Relaxed crystal structures

SrCu3O4 (Pm-3n), relaxed in r2SCAN+U:
{"group": "Pm-3n", "cell": {"a": 5.68}, "sites": [["Sr", "2a", 0, 0, 0], ["Cu", "6c", 0.25, 0, 0.5], ["O", "8e", 0.25, 0.25, 0.25]]}

EuCu3O4 (Pm-3n), relaxed in r2SCAN+U:
{"group": "Pm-3n", "cell": {"a": 5.664}, "sites": [["Eu", "2a", 0, 0, 0], ["Cu", "6c", 0.25, 0, 0.5], ["O", "8e", 0.25, 0.25, 0.25]]}

BaCu3O4 (Pm-3n), relaxed in r2SCAN+U:
{"group": "Pm-3n", "cell": {"a": 5.865}, "sites": [["Ba", "2a", 0, 0, 0], ["Cu", "6c", 0.25, 0, 0.5], ["O", "8e", 0.25, 0.25, 0.25]]}

Cu3MgO4 (P42/m), relaxed in r2SCAN+U:
{"group": "P4_2/m", "cell": {"a": 5.43, "c": 5.468}, "sites": [["Cu", "2e", 0, 0, 0.25], ["Cu", "4j", 0.4632, 0.2484, 0], ["Mg", "2c", 0, 0.5, 0], ["O", "8k", 0.2047, 0.2945, 0.2443]]}

BaCu3O4 (Cmmm), relaxed in r2SCAN+U:
{"group": "Cmmm", "cell": {"a": 5.527, "b": 11.009, "c": 3.934}, "sites": [["Ba", "2a", 0, 0, 0], ["Cu", "2c", 0.5, 0, 0.5], ["Cu", "4j", 0, 0.2477, 0.5], ["O", "8q", 0.2427, 0.3725, 0.5]]}

SrCu3O4 (Cmmm), relaxed in r2SCAN+U:
{"group": "Cmmm", "cell": {"a": 5.485, "b": 10.952, "c": 3.544}, "sites": [["Sr", "2a", 0, 0, 0], ["Cu", "2c", 0.5, 0, 0.5], ["Cu", "4j", 0, 0.2494, 0.5], ["O", "8q", 0.2476, 0.3743, 0.5]]}
